Relaxed structures from a DFT study of MeSH adsorbed on amorphous Si2N2O with 1.7 NH2, 3.4 OH and 3.4 NH per nm²

They can include metastable forms and reference structures, such as a clean host or a free molecule. Learned potentials proposed many of the starting structures, and made any amorphous part.

A slab (CH28N38O18SSi35), relaxed in r2SCAN+rVV10 with the first 43 atoms held:
121
Lattice="10.922 0 0 0.0679 10.7905 0 0 0 33" pbc="T T F"
H 0.708 9.594 5
H 10.115 7.177 5.79
N 0.896 10.101 5.853
H 7.609 5.787 5.981
H 4.85 7.588 6.139
H 3.106 3.447 6.18
H 0.412 4.178 6.151
H 6.426 8.573 6.28
H 3.903 5.499 6.486
H 7.761 3.693 6.649
O 9.733 1.228 6.785
H 4.053 0.94 6.923
N 7.094 8.241 6.956
Si 10.594 10.637 6.956
N 2.712 3.195 7.079
Si 4.576 6.609 7.206
Si 7.427 6.565 7.23
Si 10.137 7.73 7.165
N 9.49 9.339 7.226
N 7.232 0.273 7.261
Si 1.631 9.395 7.302
H 3.095 9.39 7.338
N 7.762 3.068 7.436
Si 1.142 3.917 7.402
H 6.286 0.528 7.525
Si 8.35 1.5 7.583
N 0.922 7.84 7.628
Si 3.59 1.934 7.909
Si 7.85 9.495 7.861
N 6.018 6.035 8.082
N 8.939 6.819 8.06
N 0.775 10.541 8.269
N 3.588 7.161 8.469
O 0.424 2.97 8.571
N 1.164 5.246 8.554
Si 1.85 6.815 8.665
O 4.874 2.335 8.835
O 2.588 1.441 9.069
Si 8.107 3.356 9.133
N 8.503 1.684 9.304
N 9.365 4.446 9.44
Si 9.002 6.091 9.548
Si 0.161 4.258 9.594
Si 1.457 0.442 9.608
N 7.654 9.661 9.612
Si 6.164 5.468 9.731
N 6.687 3.829 9.954
Si 3.832 7.174 10.185
Si 7.767 0.539 10.259
Si 5.566 2.568 10.289
O 10.336 6.609 10.29
N 2.101 7.256 10.346
O 2.449 10.035 10.268
N 7.525 6.31 10.393
O 4.798 5.893 10.5
N 0.432 1.043 10.885
N 6.265 1.11 10.973
O 4.388 8.375 11.135
Si 1.799 8.781 11.061
N 0.13 9.11 11.068
O 4.59 3.363 11.291
N 0.421 4.021 11.321
Si 7.96 9.211 11.32
N 8.797 10.73 11.541
Si 10.425 7.641 11.552
Si 10.467 10.616 11.683
Si 0.832 2.42 11.869
Si 8.014 6.414 12.035
N 8.827 7.919 11.976
N 2.451 2.229 12.333
N 6.626 9.331 12.411
Si 5.918 0.178 12.452
Si 3.685 3.37 12.603
Si 3.972 8.98 12.643
Si 10.746 5.073 12.716
N 0.365 6.742 12.701
N 2.302 8.68 12.713
N 8.985 5.157 12.764
N 4.305 10.681 12.766
O 3.198 4.822 13.108
O 10.894 2.147 13.258
N 6.882 6.465 13.298
O 10.736 10.47 13.308
Si 3.243 1.133 13.428
O 6.597 0.98 13.717
Si 6.441 8.095 13.696
O 6.785 3.705 13.779
Si 1.371 7.674 13.777
N 4.381 2.417 13.877
N 4.761 8.199 13.936
Si 7.686 5.049 13.98
N 0.629 4.566 14.144
Si 0.333 0.883 14.233
Si 6.039 2.375 14.362
H 4.232 7.434 14.356
N 2.014 0.701 14.538
Si 2.26 5.013 14.463
H 10.776 9.082 14.54
H 0.333 3.703 14.572
N 2.361 6.685 14.777
O 0.504 8.47 14.908
O 7.315 8.467 15.031
H 2.239 0.079 15.31
H 7.099 9.316 15.435
H 3.353 3.388 15.479
H 4.618 9.57 15.461
H 9.533 0.985 15.643
N 8.062 5.186 15.621
O 10.495 0.987 15.659
O 2.833 4.168 15.726
H 2.184 6.912 15.751
H 8.592 5.986 15.934
N 6.394 2.313 16.027
H 8.295 4.354 16.142
H 6.113 1.483 16.534
H 6.209 3.139 16.579
S 4.677 10.108 16.71
H 5.66 7.935 17.119
H 3.917 7.949 17.515
C 4.848 8.51 17.561
H 5.082 8.727 18.601

A slab (CH28N38O18SSi35), relaxed in r2SCAN+rVV10 with the first 43 atoms held:
121
Lattice="10.922 0 0 0.0679 10.7905 0 0 0 33" pbc="T T F"
H 0.708 9.594 5
H 10.115 7.177 5.79
N 0.896 10.101 5.853
H 7.609 5.787 5.981
H 4.85 7.588 6.139
H 3.106 3.447 6.18
H 0.412 4.178 6.151
H 6.426 8.573 6.28
H 3.903 5.499 6.486
H 7.761 3.693 6.649
O 9.733 1.228 6.785
H 4.053 0.94 6.923
N 7.094 8.241 6.956
Si 10.594 10.637 6.956
N 2.712 3.195 7.079
Si 4.576 6.609 7.206
Si 7.427 6.565 7.23
Si 10.137 7.73 7.165
N 9.49 9.339 7.226
N 7.232 0.273 7.261
Si 1.631 9.395 7.302
H 3.095 9.39 7.338
N 7.762 3.068 7.436
Si 1.142 3.917 7.402
H 6.286 0.528 7.525
Si 8.35 1.5 7.583
N 0.922 7.84 7.628
Si 3.59 1.934 7.909
Si 7.85 9.495 7.861
N 6.018 6.035 8.082
N 8.939 6.819 8.06
N 0.775 10.541 8.269
N 3.588 7.161 8.469
O 0.424 2.97 8.571
N 1.164 5.246 8.554
Si 1.85 6.815 8.665
O 4.874 2.335 8.835
O 2.588 1.441 9.069
Si 8.107 3.356 9.133
N 8.503 1.684 9.304
N 9.365 4.446 9.44
Si 9.002 6.091 9.548
Si 0.161 4.258 9.594
Si 1.454 0.442 9.61
N 7.653 9.661 9.618
Si 6.16 5.466 9.726
N 6.688 3.83 9.953
Si 3.833 7.181 10.187
Si 7.768 0.54 10.262
Si 5.567 2.569 10.29
O 10.334 6.615 10.29
N 2.101 7.261 10.346
O 2.443 10.037 10.274
N 7.522 6.311 10.38
O 4.797 5.897 10.497
N 0.423 1.038 10.89
N 6.275 1.119 10.985
O 4.393 8.377 11.139
Si 1.801 8.783 11.072
N 0.13 9.113 11.102
O 4.593 3.385 11.278
N 0.418 4.021 11.32
Si 7.958 9.213 11.333
N 8.795 10.731 11.546
Si 10.419 7.639 11.559
Si 10.462 10.621 11.707
Si 0.829 2.417 11.862
Si 7.995 6.409 12.019
N 8.819 7.91 11.979
N 2.454 2.234 12.289
N 6.642 9.339 12.445
Si 5.933 0.19 12.473
Si 3.669 3.388 12.576
Si 10.747 5.068 12.707
N 8.982 5.154 12.748
N 0.365 6.735 12.701
N 2.311 8.678 12.719
Si 3.986 8.984 12.654
N 4.317 10.688 12.741
O 3.157 4.829 13.09
O 10.912 2.16 13.263
N 6.846 6.429 13.259
O 10.704 10.497 13.343
Si 3.25 1.137 13.379
O 6.588 1.018 13.738
Si 6.432 8.074 13.697
N 4.36 2.437 13.845
Si 1.374 7.671 13.773
O 6.751 3.748 13.928
N 4.768 8.212 13.947
Si 7.711 5.056 13.969
N 0.597 4.576 14.162
Si 0.343 0.907 14.257
Si 5.986 2.382 14.402
H 4.23 7.477 14.402
H 10.835 9.152 14.447
N 2.036 0.684 14.479
Si 2.241 5.011 14.461
H 0.321 3.689 14.553
N 2.343 6.679 14.786
O 0.478 8.485 14.873
O 7.336 8.413 15.024
H 2.249 0.004 15.2
H 3.324 3.36 15.429
H 7.744 7.63 15.42
N 8.298 5.336 15.548
H 9.288 5.544 15.613
O 10.645 1.056 15.721
O 2.831 4.15 15.705
H 2.207 6.918 15.762
H 9.751 0.773 16.014
N 6.18 2.284 16.09
H 7.637 10.193 16.06
H 8.044 4.677 16.27
H 6.033 1.405 16.565
H 5.842 3.041 16.665
H 9.761 8.852 16.823
S 8.226 10.7 17.162
C 9.091 9.17 17.619
H 8.374 8.386 17.855
H 9.676 9.396 18.508

A slab (CH28N38O18SSi35), relaxed in r2SCAN+rVV10 with the first 43 atoms held:
121
Lattice="10.922 0 0 0.0679 10.7905 0 0 0 33" pbc="T T F"
H 0.708 9.594 5
H 10.115 7.177 5.79
N 0.896 10.101 5.853
H 7.609 5.787 5.981
H 4.85 7.588 6.139
H 3.106 3.447 6.18
H 0.412 4.178 6.151
H 6.426 8.573 6.28
H 3.903 5.499 6.486
H 7.761 3.693 6.649
O 9.733 1.228 6.785
H 4.053 0.94 6.923
N 7.094 8.241 6.956
Si 10.594 10.637 6.956
N 2.712 3.195 7.079
Si 4.576 6.609 7.206
Si 7.427 6.565 7.23
Si 10.137 7.73 7.165
N 9.49 9.339 7.226
N 7.232 0.273 7.261
Si 1.631 9.395 7.302
H 3.095 9.39 7.338
N 7.762 3.068 7.436
Si 1.142 3.917 7.402
H 6.286 0.528 7.525
Si 8.35 1.5 7.583
N 0.922 7.84 7.628
Si 3.59 1.934 7.909
Si 7.85 9.495 7.861
N 6.018 6.035 8.082
N 8.939 6.819 8.06
N 0.775 10.541 8.269
N 3.588 7.161 8.469
O 0.424 2.97 8.571
N 1.164 5.246 8.554
Si 1.85 6.815 8.665
O 4.874 2.335 8.835
O 2.588 1.441 9.069
Si 8.107 3.356 9.133
N 8.503 1.684 9.304
N 9.365 4.446 9.44
Si 9.002 6.091 9.548
Si 0.161 4.258 9.594
Si 1.457 0.442 9.608
N 7.654 9.661 9.612
Si 6.164 5.468 9.73
N 6.686 3.829 9.953
Si 3.831 7.174 10.186
Si 7.767 0.539 10.259
Si 5.566 2.568 10.289
O 10.335 6.61 10.29
N 2.101 7.256 10.346
O 2.449 10.035 10.268
N 7.525 6.31 10.393
O 4.798 5.893 10.5
N 0.433 1.043 10.886
N 6.265 1.111 10.973
O 4.388 8.375 11.135
Si 1.799 8.781 11.062
N 0.131 9.11 11.069
O 4.59 3.363 11.292
N 0.421 4.021 11.321
Si 7.96 9.211 11.32
N 8.797 10.73 11.54
Si 10.425 7.641 11.552
Si 10.467 10.617 11.684
Si 0.833 2.421 11.869
Si 8.014 6.414 12.035
N 8.827 7.918 11.976
N 2.451 2.229 12.334
N 6.626 9.331 12.409
Si 5.918 0.178 12.451
Si 3.686 3.37 12.604
Si 3.972 8.98 12.643
Si 10.746 5.073 12.717
N 0.365 6.742 12.702
N 2.302 8.68 12.713
N 8.985 5.157 12.765
N 4.305 10.681 12.766
O 3.199 4.822 13.11
O 10.894 2.148 13.258
N 6.881 6.464 13.297
O 10.735 10.472 13.309
Si 3.243 1.134 13.429
O 6.597 0.979 13.717
Si 6.441 8.095 13.694
O 6.789 3.704 13.789
Si 1.371 7.674 13.777
N 4.382 2.416 13.879
N 4.762 8.2 13.936
Si 7.687 5.051 13.983
N 0.63 4.565 14.144
Si 0.333 0.885 14.233
Si 6.039 2.373 14.366
H 4.234 7.436 14.36
N 2.014 0.701 14.539
Si 2.26 5.014 14.464
H 10.776 9.083 14.539
H 0.334 3.703 14.572
N 2.361 6.685 14.779
O 0.503 8.47 14.908
O 7.322 8.47 15.024
H 2.238 0.078 15.31
H 7.131 9.335 15.407
H 3.355 3.39 15.481
H 4.623 9.582 15.46
H 9.533 0.993 15.642
N 8.064 5.202 15.622
O 10.495 0.989 15.659
O 2.832 4.168 15.727
H 2.18 6.912 15.751
H 8.584 6.012 15.928
N 6.39 2.304 16.031
H 8.311 4.378 16.15
H 6.101 1.475 16.537
H 6.213 3.13 16.585
S 4.661 10.104 16.716
H 5.735 7.975 17.128
H 3.979 7.894 17.443
C 4.877 8.5 17.544
H 5.05 8.706 18.597

A slab (CH28N38O18SSi35), relaxed in r2SCAN+rVV10 with the first 43 atoms held:
121
Lattice="10.922 0 0 0.0679 10.7905 0 0 0 33" pbc="T T F"
H 0.708 9.594 5
H 10.115 7.177 5.79
N 0.896 10.101 5.853
H 7.609 5.787 5.981
H 4.85 7.588 6.139
H 3.106 3.447 6.18
H 0.412 4.178 6.151
H 6.426 8.573 6.28
H 3.903 5.499 6.486
H 7.761 3.693 6.649
O 9.733 1.228 6.785
H 4.053 0.94 6.923
N 7.094 8.241 6.956
Si 10.594 10.637 6.956
N 2.712 3.195 7.079
Si 4.576 6.609 7.206
Si 7.427 6.565 7.23
Si 10.137 7.73 7.165
N 9.49 9.339 7.226
N 7.232 0.273 7.261
Si 1.631 9.395 7.302
H 3.095 9.39 7.338
N 7.762 3.068 7.436
Si 1.142 3.917 7.402
H 6.286 0.528 7.525
Si 8.35 1.5 7.583
N 0.922 7.84 7.628
Si 3.59 1.934 7.909
Si 7.85 9.495 7.861
N 6.018 6.035 8.082
N 8.939 6.819 8.06
N 0.775 10.541 8.269
N 3.588 7.161 8.469
O 0.424 2.97 8.571
N 1.164 5.246 8.554
Si 1.85 6.815 8.665
O 4.874 2.335 8.835
O 2.588 1.441 9.069
Si 8.107 3.356 9.133
N 8.503 1.684 9.304
N 9.365 4.446 9.44
Si 9.002 6.091 9.548
Si 0.161 4.258 9.594
Si 1.459 0.439 9.608
N 7.653 9.654 9.612
Si 6.162 5.465 9.728
N 6.686 3.828 9.954
Si 3.833 7.176 10.188
Si 7.765 0.534 10.251
Si 5.568 2.563 10.289
O 10.336 6.607 10.291
N 2.102 7.255 10.347
O 2.45 10.033 10.269
N 7.522 6.308 10.388
O 4.795 5.888 10.498
N 0.435 1.04 10.887
N 6.263 1.101 10.954
O 4.389 8.372 11.144
Si 1.806 8.779 11.068
N 0.135 9.107 11.075
O 4.606 3.356 11.311
N 0.421 4.018 11.323
Si 7.956 9.212 11.327
N 8.798 10.729 11.533
Si 10.421 7.64 11.551
Si 10.465 10.614 11.68
Si 0.837 2.417 11.869
Si 7.995 6.413 12.031
N 8.822 7.914 11.976
N 2.453 2.235 12.338
Si 5.923 0.189 12.448
N 6.631 9.341 12.425
Si 3.688 3.373 12.614
Si 10.743 5.071 12.706
N 0.361 6.739 12.701
N 2.31 8.678 12.72
Si 3.987 8.985 12.66
N 8.98 5.153 12.756
N 4.309 10.693 12.755
O 3.182 4.823 13.114
O 10.903 2.148 13.263
N 6.868 6.456 13.292
O 10.722 10.471 13.308
Si 3.245 1.133 13.428
O 6.61 1.045 13.664
Si 6.446 8.104 13.717
Si 1.371 7.673 13.773
N 4.363 2.427 13.905
O 6.719 3.78 13.947
Si 7.719 5.064 13.994
N 4.774 8.226 13.957
Si 0.328 0.879 14.233
N 0.599 4.572 14.157
Si 6.02 2.37 14.408
H 4.24 7.49 14.412
N 2.011 0.676 14.524
H 0.333 3.674 14.529
Si 2.239 5.011 14.464
H 10.794 9.11 14.504
N 2.339 6.678 14.79
O 0.489 8.474 14.893
O 7.329 8.512 15.033
H 2.28 10.755 15.219
H 3.353 3.379 15.423
H 7.918 7.818 15.351
N 8.35 5.302 15.553
H 9.349 5.434 15.636
H 9.541 0.93 15.664
O 10.502 0.973 15.663
O 2.813 4.137 15.712
H 5.169 5.856 15.765
H 2.151 6.909 15.76
N 6.348 2.163 16.056
H 7.986 4.77 16.332
H 6.246 1.248 16.468
H 6.146 2.897 16.725
C 5.261 6.281 16.765
H 6.184 6.853 16.828
H 4.422 6.944 16.963
H 4.186 4.393 17.706
S 5.361 4.971 18.013
